Relaxed structures from a DFT study of gaseous Si(nBu)F2; name: butyldifluorosilicon

They can include metastable forms and fragments. An ion may have rearranged or come apart. Learned potentials proposed many of the starting structures.

The neutral form of Si(nBu)F2 (4 C, 2 F, 9 H and 1 Si atoms, doublet), relaxed in ωB97X-D3(BJ):
16
pbc="F F F"
Si 1.448 1.149 -1.68
C -0.391 -0.783 2.207
C 0.225 -0.646 0.816
C -0.713 0.025 -0.19
C -0.121 0.129 -1.6
H -0.66 0.202 2.62
H -1.309 -1.393 2.175
H 0.307 -1.264 2.91
H 0.517 -1.64 0.433
H 1.163 -0.064 0.885
H -0.975 1.033 0.174
H -1.661 -0.541 -0.234
H -0.822 0.624 -2.296
H 0.092 -0.869 -2.02
F 1.147 2.563 -0.978
F 1.754 1.473 -3.222

The cation of Si(nBu)F2 (4 C, 2 F, 9 H and 1 Si atoms, charge +1, singlet), relaxed in ωB97X-D3(BJ):
16
pbc="F F F"
Si 1.104 0.919 -1.206
C -0.053 -0.595 2.044
C 0.189 -0.453 0.546
C -1.021 -0.102 -0.326
C -0.506 0.273 -1.741
H -0.515 0.311 2.461
H -0.742 -1.439 2.199
H 0.877 -0.811 2.587
H 0.728 -1.328 0.143
H 0.972 0.417 0.518
H -1.573 0.74 0.12
H -1.703 -0.963 -0.366
H -1.13 1.001 -2.277
H -0.355 -0.61 -2.382
F 1.272 2.402 -0.771
F 2.456 0.238 -1.549

The anion of Si(nBu)F2 (4 C, 2 F, 9 H and 1 Si atoms, charge -1, singlet), relaxed in ωB97X-D3(BJ):
16
pbc="F F F"
Si 0.361 1.739 -1.645
C 0.91 -1.173 1.115
C 0.037 0.069 1.306
C -1.142 0.159 0.328
C -0.739 0.213 -1.151
H 0.304 -2.097 1.153
H 1.425 -1.137 0.144
H 1.682 -1.244 1.901
H 0.667 0.967 1.19
H -0.352 0.088 2.342
H -1.712 1.076 0.57
H -1.831 -0.689 0.529
H -1.651 0.288 -1.774
H -0.226 -0.716 -1.465
F 1.863 1.067 -1.246
F 0.405 1.389 -3.296

The neutral form of Si(nBu)F (4 C, 1 F, 9 H and 1 Si atoms, singlet), relaxed in ωB97X-D3(BJ):
15
pbc="F F F"
Si 1.181 -0.258 2.435
C -0.7 -1.054 -1.844
C 0.196 -0.389 -0.801
C -0.583 0.37 0.276
C 0.343 1.009 1.316
H -1.379 -1.784 -1.375
H -1.322 -0.306 -2.363
H -0.109 -1.586 -2.606
H 0.895 0.309 -1.296
H 0.831 -1.156 -0.317
H -1.279 -0.332 0.774
H -1.22 1.132 -0.205
H -0.223 1.663 2.012
H 1.097 1.666 0.845
F 2.272 0.715 3.148

The cation of Si(nBu)F (4 C, 1 F, 9 H and 1 Si atoms, charge +1, doublet), relaxed in ωB97X-D3(BJ):
15
pbc="F F F"
Si 0.602 1.587 0.871
C 0.916 0.182 -1.199
C 0.141 -1.013 -0.659
C -0.973 -0.602 0.309
C -0.421 0.179 1.517
H 0.288 0.945 -1.685
H 1.603 0.692 -0.424
H 1.721 -0.095 -1.898
H 0.834 -1.722 -0.177
H -0.297 -1.541 -1.52
H -1.494 -1.494 0.689
H -1.727 0.007 -0.216
H 0.218 -0.441 2.166
H -1.211 0.633 2.14
F -0.2 2.684 0.085

The anion of Si(nBu)F (4 C, 1 F, 9 H and 1 Si atoms, charge -1, doublet), relaxed in ωB97X-D3(BJ):
15
pbc="F F F"
Si -2.256 0.84 1.219
C 1.461 0.678 -0.513
C 0.217 -0.012 -1.073
C -0.386 -1.065 -0.135
C -0.857 -0.524 1.225
H 2.231 -0.059 -0.22
H 1.912 1.358 -1.258
H 1.204 1.28 0.371
H -0.549 0.753 -1.286
H 0.468 -0.493 -2.038
H 0.357 -1.882 -0.003
H -1.254 -1.52 -0.648
H -1.275 -1.363 1.816
H 0.007 -0.151 1.809
F -1.281 2.159 0.735
